Relaxed structures from a DFT study of randomly placed Cu atoms on Al sites in CuAl2 (I4/mcm); 2.9 per 100 lattice sites, or 4% of the Al sites

They can include metastable forms, forms that only their symmetry keeps from distorting, and reference structures, such as a clean host or a free molecule. Many lattices were held, and may come from another functional. Learned potentials proposed many of the starting structures, and made any amorphous part.

A periodic cell (134 Al and 76 Cu atoms), relaxed in PBEsol with the lattice free:
210
Lattice="-11.9764 -5.9448 4.6974 -6.0557 11.9719 -4.7634 -3.0412 -9.0154 -11.9821" pbc="T T T"
Cu -9.071 2.969 -15.542
Al -8.12 -0.97 -14.364
Al -10.044 0.914 -14.371
Cu -8.985 -3.018 -13.185
Cu -12.087 -0.011 -13.197
Cu -9.064 2.984 -13.165
Al -11.038 -3.979 -12.116
Al -10.049 -1.012 -12.075
Al -4.003 -6.962 -11.979
Al -14.095 -5.057 -12.038
Al -8.111 -5.058 -11.992
Al -5.085 -3.98 -11.951
Al -17.091 -3.918 -12.017
Al -12.968 -2.076 -12.043
Al -6.987 -2.065 -11.966
Al -19.004 -2.026 -12.01
Al -16.072 -1.01 -11.951
Al -14.135 0.883 -11.995
Al -8.133 0.928 -11.99
Al -11.104 2.016 -11.982
Cu -9.046 -8.999 -10.826
Cu -18.054 -5.954 -10.847
Cu -12.043 -5.995 -10.834
Cu -6.057 -6.02 -10.785
Cu -15.019 -3.023 -10.835
Cu -9.036 -3.015 -10.794
Cu -12.057 -0.027 -10.808
Cu -6.063 -0.016 -10.771
Cu -9.061 3.007 -10.783
Al -12.969 -9.918 -9.652
Al -17.071 -7.999 -9.654
Al -15.997 -5.023 -9.652
Al -12.975 -3.939 -9.656
Al -18.895 -3.801 -9.655
Al -9.975 -11.056 -9.641
Al -6.978 -9.95 -9.63
Al -11.043 -8.004 -9.567
Al -5.066 -8.044 -9.589
Al -8.12 -6.977 -9.593
Al -14.089 -6.936 -9.645
Al -10.013 -5.063 -9.611
Al -11.07 -2.047 -9.619
Cu -17.009 -1.941 -9.623
Al -14.115 -0.983 -9.632
Al -8.102 -0.972 -9.571
Al -16.046 0.92 -9.621
Al -10.007 0.941 -9.609
Al -13.015 2.026 -9.614
Al -7.017 2.029 -9.595
Al -11.109 3.942 -9.587
Al -8.126 5.09 -9.573
Al -4.048 -5.012 -9.496
Al -6.982 -3.987 -9.549
Al -5.079 -2.078 -9.548
Cu -15.02 -8.972 -8.45
Cu -18.052 -5.942 -8.464
Cu -12.024 -11.965 -8.447
Cu -9.002 -9.043 -8.432
Cu -12.065 -5.957 -8.44
Cu -6.093 -6.038 -8.397
Cu -15.016 -3.019 -8.447
Cu -9.023 -3.035 -8.406
Cu -12.054 -0.007 -8.421
Cu -6.061 -0.025 -8.381
Cu -18.111 0.058 -8.442
Cu -15.072 2.968 -8.415
Cu -9.046 2.999 -8.397
Cu -6.048 5.96 -8.367
Al -14.078 -11.008 -7.253
Cu -10.096 -7.063 -7.262
Al -16.002 -6.926 -7.26
Al -17.085 -3.894 -7.285
Al -18.993 -1.998 -7.293
Al -16.054 -0.977 -7.325
Al -11.054 -9.908 -7.246
Al -6.987 -8.085 -7.223
Al -12.961 -7.997 -7.248
Al -4 -6.903 -7.207
Al -8.204 -5.188 -7.214
Al -14.092 -5.027 -7.236
Al -11.079 -3.956 -7.226
Cu -5.043 -4.013 -7.212
Al -6.893 -2.168 -7.203
Al -12.99 -2.045 -7.24
Al -9.997 -0.972 -7.22
Al -4 -0.955 -7.187
Al -14.12 0.925 -7.222
Al -8.1 0.943 -7.191
Al -17.128 2.05 -7.207
Al -11.092 2.045 -7.212
Al -5.095 2.028 -7.166
Al -13.013 3.937 -7.214
Al -7.004 3.946 -7.177
Al -9.981 5.072 -7.208
Al -8.062 6.987 -7.235
Al -2.068 -4.985 -7.106
Cu -12.046 -11.934 -6.059
Cu -15.018 -8.957 -6.06
Cu -15.038 -2.966 -6.056
Cu -18.034 0 -6.053
Cu -9.004 -9.027 -6.041
Cu -12.043 -5.956 -6.046
Cu -6.072 -6.028 -6.027
Cu -9.02 -3.021 -6.034
Cu -3.047 -2.939 -5.99
Cu -12.041 0.004 -6.034
Cu -6.046 -0.017 -5.999
Cu -15.067 3.003 -6.028
Cu -9.042 3.017 -6.004
Cu -12.037 5.988 -6.011
Cu -6.046 5.984 -5.971
Cu -9.065 8.988 -5.979
Al -14.088 -12.86 -4.877
Al -12.967 -9.873 -4.867
Al -11.02 -7.981 -4.906
Al -14.067 -6.909 -4.857
Al -9.986 -5.063 -4.856
Al -15.994 -5.011 -4.873
Al -4.02 -4.974 -4.898
Al -6.969 -3.976 -4.881
Al -12.984 -3.921 -4.852
Al -17.076 -2.023 -4.865
Al -16.01 0.96 -4.853
Cu -19.077 2.014 -4.879
Al -8.09 -6.968 -4.846
Al -5.086 -2.052 -4.812
Al -11.067 -2.039 -4.836
Al -8.08 -0.964 -4.839
Al -2.079 -0.96 -4.776
Al -14.085 -0.931 -4.842
Al -9.983 0.949 -4.83
Al -3.996 0.955 -4.776
Al -13.007 2.056 -4.842
Al -7.009 2.058 -4.795
Al -17.205 3.855 -4.828
Al -5.101 3.949 -4.75
Al -11.081 3.952 -4.804
Al -14.089 5.046 -4.826
Al -9.953 6.926 -4.795
Al -8.026 5.029 -4.69
Al -7.048 7.977 -4.717
Cu -14.995 -8.928 -3.669
Cu -15.032 -2.972 -3.66
Cu -12.024 -5.972 -3.649
Cu -6.011 -5.989 -3.639
Cu -9.014 -3.013 -3.646
Cu -3.044 -2.975 -3.608
Cu -12.032 0.014 -3.644
Cu -6.034 0.021 -3.613
Cu -15.059 3.013 -3.645
Cu -9.055 2.983 -3.616
Cu -3.041 2.984 -3.572
Cu -12.018 5.998 -3.623
Cu -5.974 6.001 -3.576
Cu -9.053 8.981 -3.589
Al -9.979 -6.947 -2.455
Al -14.063 -5.005 -2.454
Al -12.974 -2.03 -2.457
Al -15.982 -0.916 -2.471
Al -9.972 -0.949 -2.454
Al -17.101 2.066 -2.468
Al -15.991 5.07 -2.461
Al -12.96 -8.02 -2.445
Al -8.053 -5.044 -2.447
Al -11.06 -3.931 -2.445
Al -5.053 -3.942 -2.428
Al -0.977 -2.074 -2.413
Al -6.975 -2.031 -2.445
Al -3.978 -0.934 -2.419
Al -14.069 0.982 -2.442
Al -8.077 0.968 -2.428
Al -2.059 0.953 -2.375
Al -11.091 2.06 -2.435
Al -5.187 2.168 -2.4
Al -12.99 3.965 -2.442
Cu -7.051 4.042 -2.409
Al -3.953 5.049 -2.393
Al -9.876 5.104 -2.432
Cu -8.025 6.924 -2.364
Al -14.06 6.966 -2.411
Al -11.067 8.035 -2.41
Cu -12.003 -5.978 -1.257
Cu -15.024 -2.951 -1.265
Cu -9.006 -2.986 -1.25
Cu -12.011 0.012 -1.252
Cu -15.038 3.044 -1.255
Cu -6.015 0.026 -1.233
Cu -9.043 2.993 -1.24
Cu -3.029 3.004 -1.191
Cu -11.997 5.996 -1.24
Al -9.948 -5.033 -0.061
Al -12.969 -3.92 -0.065
Al -6.95 -3.938 -0.058
Al -14.054 -0.917 -0.061
Al -15.953 0.994 -0.077
Al -9.959 0.964 -0.053
Al -12.978 2.073 -0.067
Al -6.988 2.068 -0.054
Al -11.05 -2.027 -0.049
Al -5.049 -2.034 -0.027
Al -2.039 -0.951 0.003
Al -8.051 -0.936 -0.042
Al -3.965 0.959 -0.041
Al -17.09 3.968 -0.039
Cu -11.995 -5.969 1.125
Cu -8.994 -2.98 1.144
Cu -11.998 0.031 1.14
Al -11.038 -3.91 2.334
Al -12.952 -2.005 2.325
Cu -11.973 -5.96 3.514

A periodic cell (134 Al and 76 Cu atoms), relaxed in PBEsol with the lattice free:
210
Lattice="-2.974 -3.095 -11.9687 -2.9598 -15.062 2.2876 -14.9114 3.0554 2.4141" pbc="T T T"
Cu -5.952 -6.085 -10.801
Cu -8.927 -3.091 -10.795
Cu -2.978 -3.067 -10.782
Al -5.038 -14.185 -9.642
Al -7.968 -13.08 -9.639
Al -9.88 -11.165 -9.61
Al -6.895 -10.055 -9.614
Al -11.103 -8.276 -9.591
Al -5.007 -8.128 -9.594
Al -8.003 -7.054 -9.605
Al -9.887 -5.138 -9.59
Al -3.914 -5.116 -9.591
Al -12.868 -4.048 -9.599
Al -6.898 -4.038 -9.607
Al -10.976 -2.127 -9.578
Al -5.013 -2.102 -9.584
Al -13.937 -0.982 -9.582
Cu -8.897 -15.13 -8.47
Cu -11.873 -12.149 -8.439
Cu -5.944 -12.099 -8.429
Cu -14.906 -9.081 -8.414
Cu -8.936 -9.107 -8.411
Cu -11.931 -6.104 -8.403
Cu -5.957 -6.076 -8.403
Cu -17.891 -6.049 -8.398
Cu -8.936 -3.074 -8.4
Cu -14.894 -3.036 -8.386
Cu -2.973 -3.05 -8.389
Al -10.95 -16.097 -7.308
Al -5.034 -16.048 -7.294
Al -12.843 -14.156 -7.257
Al -18.787 -14.117 -7.251
Cu -15.803 -13.038 -7.284
Al -13.965 -11.181 -7.289
Al -6.923 -14.093 -7.158
Al -9.828 -13.08 -7.228
Al -7.957 -11.144 -7.181
Al -10.982 -10.074 -7.241
Al -16.936 -10.043 -7.236
Al -4.988 -10.022 -7.222
Al -12.867 -8.151 -7.225
Al -18.813 -8.097 -7.206
Al -6.884 -8.109 -7.195
Al -9.884 -7.057 -7.24
Al -15.84 -7.026 -7.216
Al -13.961 -5.093 -7.194
Al -8.011 -5.115 -7.198
Al -16.945 -3.99 -7.202
Al -10.99 -4.03 -7.215
Al -5.018 -4.023 -7.21
Al -12.854 -2.082 -7.178
Al -6.911 -2.111 -7.166
Al -9.883 -1.007 -7.191
Al -15.827 -0.949 -7.183
Al -3.959 -7.073 -7.144
Cu -14.859 -15.123 -6.095
Cu -8.946 -15.143 -6.073
Cu -17.894 -12.051 -6.058
Cu -11.881 -12.106 -6.053
Cu -5.911 -12.043 -6.034
Cu -14.892 -9.088 -6.03
Cu -8.924 -9.1 -6.021
Cu -11.918 -6.078 -6.013
Cu -17.871 -6.034 -6.005
Cu -5.981 -6.042 -6.005
Cu -8.967 -3.052 -6.002
Cu -14.915 -3.021 -5.998
Cu -2.991 -3.036 -5.995
Cu -11.927 -0.017 -5.988
Al -16.871 -14.067 -4.967
Al -6.896 -16.038 -4.884
Al -10.942 -14.146 -4.86
Cu -7.929 -13.1 -4.859
Al -13.956 -13.047 -4.916
Al -15.84 -11.136 -4.871
Al -12.84 -10.053 -4.875
Al -18.814 -10 -4.851
Al -5.021 -14.093 -4.843
Al -9.747 -11.231 -4.838
Al -3.871 -11.117 -4.837
Al -6.751 -9.905 -4.85
Al -16.919 -8.091 -4.815
Al -10.956 -8.122 -4.829
Cu -4.926 -8.019 -4.793
Al -13.959 -7.021 -4.827
Al -7.991 -7.019 -4.834
Al -15.835 -5.078 -4.805
Al -9.887 -5.098 -4.806
Al -3.944 -5.098 -4.803
Al -12.869 -4.004 -4.815
Al -6.926 -3.992 -4.813
Al -16.972 -2.065 -4.787
Al -10.995 -2.065 -4.788
Al -5.027 -2.074 -4.772
Al -13.974 -0.964 -4.802
Al -8.019 -0.992 -4.794
Al -15.854 0.966 -4.764
Cu -8.927 -15.118 -3.686
Cu -17.893 -12.055 -3.665
Cu -11.888 -12.084 -3.671
Cu -5.921 -12.03 -3.663
Cu -14.87 -9.078 -3.641
Cu -8.901 -9.083 -3.644
Cu -2.918 -9.093 -3.641
Cu -11.917 -6.057 -3.618
Cu -17.855 -6.045 -3.612
Cu -5.996 -6.011 -3.618
Cu -14.912 -3.019 -3.607
Cu -8.96 -3.038 -3.602
Cu -2.984 -3.007 -3.607
Cu -11.942 0.003 -3.592
Al -5.031 -15.989 -2.488
Al -12.85 -14.115 -2.484
Al -6.929 -14.029 -2.457
Al -9.815 -13.06 -2.487
Al -15.849 -13.023 -2.5
Al -13.934 -11.124 -2.458
Al -7.954 -11.131 -2.475
Al -16.922 -10.012 -2.456
Al -10.946 -10.027 -2.473
Al -4.984 -9.98 -2.491
Al -6.878 -8.07 -2.455
Al -3.953 -7.038 -2.512
Al -3.952 -13.072 -2.396
Al -12.843 -8.099 -2.42
Al -15.814 -7.008 -2.435
Al -9.879 -7.026 -2.431
Al -13.953 -5.062 -2.414
Al -8.014 -5.076 -2.398
Al -2.067 -5.083 -2.427
Al -16.976 -3.979 -2.423
Al -11.002 -3.985 -2.416
Al -5.024 -3.984 -2.42
Al -6.92 -2.081 -2.396
Al -12.876 -2.042 -2.396
Al -0.941 -2.047 -2.401
Al -15.866 -0.953 -2.409
Al -9.899 -0.972 -2.408
Al -3.87 -0.855 -2.414
Al -13.98 0.974 -2.369
Cu -8.943 -15.111 -1.302
Cu -11.866 -12.06 -1.28
Cu -17.879 -12.037 -1.271
Cu -5.931 -12.001 -1.272
Cu -8.932 -9.068 -1.251
Cu -2.967 -9.047 -1.251
Cu -14.881 -9.057 -1.244
Cu -11.916 -6.037 -1.221
Cu -5.964 -6.028 -1.223
Cu -14.926 -2.998 -1.218
Cu -8.968 -3.028 -1.204
Cu -2.991 -2.994 -1.223
Cu -11.925 0.024 -1.198
Cu -5.981 -0.035 -1.213
Al -10.953 -14.12 -0.1
Cu -5.029 -14.073 -0.074
Cu -7.891 -13.108 -0.134
Al -13.932 -13 -0.102
Al -9.733 -11.213 -0.075
Al -15.825 -11.086 -0.051
Al -3.898 -11.1 -0.068
Al -12.82 -9.992 -0.064
Al -6.868 -9.979 -0.083
Al -2.045 -6.978 -0.057
Al -16.937 -8.087 -0.034
Al -10.931 -8.044 0.038
Al -4.987 -8.044 -0.049
Al -13.959 -6.983 -0.045
Al -8.022 -7.011 -0.021
Al -9.902 -5.087 0.005
Al -3.931 -5.055 -0.02
Al -15.837 -5.045 -0.015
Al -12.876 -3.958 -0.027
Al -6.92 -3.98 -0.007
Al -0.942 -3.961 -0.047
Al -5.027 -2.051 -0.027
Al -10.991 -2.031 -0.002
Al -8.014 -0.972 -0.013
Al -13.973 -0.935 -0.019
Al -2.047 -0.912 -0.046
Al -9.876 0.982 0.008
Cu -17.87 -12.04 1.122
Cu -11.879 -12.037 1.104
Cu -5.945 -11.986 1.099
Cu -8.902 -9.088 1.139
Cu -14.87 -9.027 1.147
Cu -2.966 -9.023 1.145
Cu -11.956 -5.996 1.173
Cu -5.987 -6.019 1.172
Cu -14.919 -2.971 1.175
Cu -8.951 -3.031 1.187
Cu -11.93 0.042 1.192
Al -6.902 -14.035 2.17
Al -3.948 -13.045 2.204
Al -15.793 -12.95 2.295
Al -9.841 -13.034 2.259
Al -7.964 -11.107 2.317
Al -16.932 -9.986 2.314
Al -10.953 -9.977 2.335
Cu -9.959 -7.08 2.338
Al -15.847 -6.958 2.342
Al -13.88 -11.009 2.411
Al -12.841 -8.055 2.388
Al -13.978 -5.018 2.374
Al -11.009 -3.956 2.369
Al -12.874 -2.002 2.383
Al -13.963 1.018 2.406
Cu -17.847 -12.024 3.497
Cu -11.859 -12.047 3.493
Cu -14.917 -8.974 3.535

A periodic cell (134 Al and 76 Cu atoms), relaxed in PBEsol with the lattice free:
210
Lattice="12.0463 -6.0053 -0.0038 -2.9913 -8.9593 11.9513 -2.9865 -8.9652 -11.9545" pbc="T T T"
Cu -2.954 -8.927 -10.773
Al 7.044 -14.038 -9.576
Al 3.986 -12.938 -9.597
Al 2.062 -11.046 -9.609
Al -0.938 -9.89 -9.577
Cu 3.067 -14.976 -8.372
Cu 0.015 -11.962 -8.389
Cu 6.048 -11.989 -8.39
Cu 3.034 -8.995 -8.389
Cu -2.948 -8.934 -8.38
Al 7.07 -15.951 -7.253
Al -0.935 -13.995 -7.204
Al 5.132 -14.043 -7.184
Al 2.082 -12.925 -7.199
Al 8.102 -12.926 -7.185
Al -2.021 -10.986 -7.198
Al 3.998 -11.03 -7.191
Al 0.985 -9.921 -7.193
Al 6.995 -9.937 -7.19
Al -0.922 -8.014 -7.177
Cu 6.101 -17.941 -5.975
Cu 3.071 -14.968 -5.987
Cu 0.037 -11.958 -5.998
Cu 6.049 -11.979 -5.992
Cu -2.977 -8.959 -5.984
Cu 3.031 -8.983 -5.988
Cu 0.009 -5.978 -5.976
Al 7.024 -20.014 -4.78
Al 2.144 -17.021 -4.785
Al 8.12 -17.002 -4.788
Al -0.922 -15.896 -4.797
Al 5.123 -15.915 -4.777
Al 1.01 -14.005 -4.794
Al 7.027 -14.01 -4.784
Al -2.008 -12.901 -4.803
Al 4.007 -12.918 -4.793
Al 2.087 -11.014 -4.786
Al 8.088 -11.039 -4.787
Al -0.927 -9.912 -4.787
Al 5.075 -9.937 -4.79
Al 0.986 -8.013 -4.781
Al 6.983 -8.034 -4.783
Al -2.039 -6.921 -4.778
Al 3.971 -6.934 -4.785
Al -0.963 -3.939 -4.777
Cu 6.071 -17.965 -3.584
Cu 3.068 -14.961 -3.592
Cu -2.946 -14.924 -3.608
Cu 0.042 -11.955 -3.601
Cu 6.046 -11.978 -3.587
Cu -2.981 -8.96 -3.584
Cu 3.031 -8.964 -3.585
Cu 9.03 -9.002 -3.586
Cu 0.002 -5.981 -3.573
Al 5.2 -20.095 -2.396
Al 2.09 -18.898 -2.378
Al -2.009 -16.978 -2.434
Al 4.028 -17.005 -2.382
Cu -4.971 -15.926 -2.439
Al 1.016 -15.896 -2.394
Al 7.03 -15.901 -2.37
Al -0.899 -13.991 -2.41
Al 5.117 -14.008 -2.373
Al -3.922 -12.91 -2.403
Al 2.091 -12.915 -2.397
Al 9.974 -11.065 -2.385
Al -2.004 -11.006 -2.397
Al 3.989 -11.009 -2.396
Al 0.988 -9.912 -2.396
Al 6.98 -9.942 -2.392
Al 11.066 -8.051 -2.395
Al -0.935 -8.024 -2.384
Al 5.077 -8.024 -2.384
Al 8.07 -6.957 -2.393
Al 2.082 -6.897 -2.381
Al 0.944 -3.936 -2.376
Al 8.045 -12.977 -2.313
Al 4.012 -4.976 -2.295
Cu 3.044 -20.943 -1.208
Cu 6.068 -17.956 -1.206
Cu 0.039 -17.949 -1.21
Cu 3.074 -14.962 -1.196
Cu -2.941 -14.921 -1.226
Cu 0.047 -11.956 -1.199
Cu 6.008 -11.957 -1.188
Cu -2.955 -8.993 -1.187
Cu 3.027 -8.954 -1.188
Cu 9.027 -9.011 -1.189
Cu 0.001 -5.976 -1.175
Cu 6.057 -6.003 -1.185
Cu 2.972 -2.946 -1.189
Al -3.966 -16.929 -0.104
Al 5.115 -21.889 -0.039
Al 0.889 -20.096 -0.02
Al 7.042 -20.006 -0.037
Al -2.036 -18.861 -0.019
Al 4.013 -18.904 -0.031
Al 2.095 -17.003 -0.008
Al 8.116 -17 -0.002
Al -0.918 -15.9 -0.021
Al 5.207 -15.806 -0.005
Al 1.013 -14.005 -0.007
Cu 7.076 -13.96 0.004
Al -2.011 -12.895 -0.014
Al 3.995 -12.914 0
Al 8.05 -11.067 0.011
Al 2.08 -11.003 0.004
Al -0.912 -9.917 0.007
Al 5.064 -9.923 0.008
Al 6.998 -8.06 0.004
Al 0.981 -8.004 0.016
Al -2.052 -6.95 0.015
Al 4.005 -6.904 0.011
Al 8.103 -5.088 -0.006
Al 2.065 -5 0.023
Cu 4.995 -4.001 0.015
Al -0.984 -3.932 0.025
Al 0.917 -2.016 0.018
Al 10.038 -7.008 0.067
Cu 3.048 -20.951 1.171
Cu 0.04 -17.959 1.17
Cu 6.058 -17.943 1.173
Cu 3.058 -14.963 1.189
Cu -2.96 -14.94 1.171
Cu 0.035 -11.961 1.199
Cu 6.002 -11.96 1.204
Cu -2.954 -8.985 1.205
Cu 3.03 -8.954 1.208
Cu 9.01 -9.044 1.205
Cu 0.004 -5.957 1.213
Cu 6.071 -6.031 1.198
Cu 2.964 -2.958 1.188
Al 8.025 -12.968 2.34
Al 4.034 -4.988 2.311
Al 5.101 -19.987 2.363
Al 2.086 -18.91 2.352
Al -2.002 -16.981 2.372
Al 4.008 -17 2.361
Al -5.004 -15.866 2.37
Al 0.994 -15.907 2.373
Al 7.022 -15.892 2.355
Al -0.918 -13.999 2.39
Al 5.096 -14.014 2.379
Al -3.943 -12.9 2.378
Al 2.073 -12.912 2.396
Al 9.954 -11.06 2.41
Al -2.018 -11.005 2.402
Al 3.978 -11.015 2.404
Al 0.988 -9.917 2.405
Al 5.108 -8.061 2.398
Al -0.94 -8.015 2.419
Cu 11.027 -7.967 2.37
Al 8.116 -6.99 2.391
Al 2.084 -6.887 2.4
Al 0.843 -3.819 2.395
Al 7.019 -10.001 2.478
Cu 6.055 -17.939 3.567
Cu 3.034 -14.958 3.582
Cu 9.059 -14.953 3.593
Cu -2.969 -14.938 3.572
Cu 0.024 -11.952 3.597
Cu 6.003 -12.007 3.603
Cu 3.033 -8.963 3.599
Cu 9.056 -9.018 3.59
Cu -0.004 -5.971 3.589
Al 7.02 -19.989 4.764
Al 2.084 -17.001 4.771
Al 8.097 -16.998 4.776
Al -0.931 -15.903 4.775
Al 5.076 -15.91 4.773
Al 0.976 -14 4.781
Al 6.999 -14.002 4.778
Al -2.035 -12.899 4.778
Al 3.932 -12.891 4.786
Cu 8.021 -10.988 4.817
Al 5.092 -9.95 4.791
Al -0.93 -9.908 4.816
Al 7.037 -8.069 4.788
Al 0.982 -8.027 4.809
Al 3.991 -6.92 4.781
Al -2.147 -6.816 4.783
Al -0.959 -3.918 4.765
Al 2.011 -10.953 4.878
Cu 6.045 -17.95 5.965
Cu 3.023 -14.95 5.976
Cu 9.059 -14.945 5.97
Cu -0.016 -11.969 5.993
Cu 5.996 -12.002 5.987
Cu 3.058 -8.949 5.989
Cu -0.006 -5.985 5.966
Al 7.052 -9.984 7.122
Al 6.991 -15.911 7.164
Al -0.944 -14.006 7.184
Al 5.064 -14.015 7.181
Al 2.026 -12.895 7.187
Al 8.087 -12.908 7.164
Al -2.035 -10.992 7.17
Al 3.965 -11.006 7.187
Cu 0.963 -9.899 7.184
Al -0.909 -8.049 7.211
Cu 9.026 -14.97 8.348
Cu 3.016 -14.939 8.373
Cu -0.021 -11.962 8.375
Cu 6.033 -11.968 8.371
Cu 3.051 -8.949 8.36
Al 2.005 -10.97 9.502
Al -0.96 -9.882 9.53
Al 7.002 -14.024 9.553
Al 3.936 -12.889 9.587
Cu 9.024 -14.974 10.733
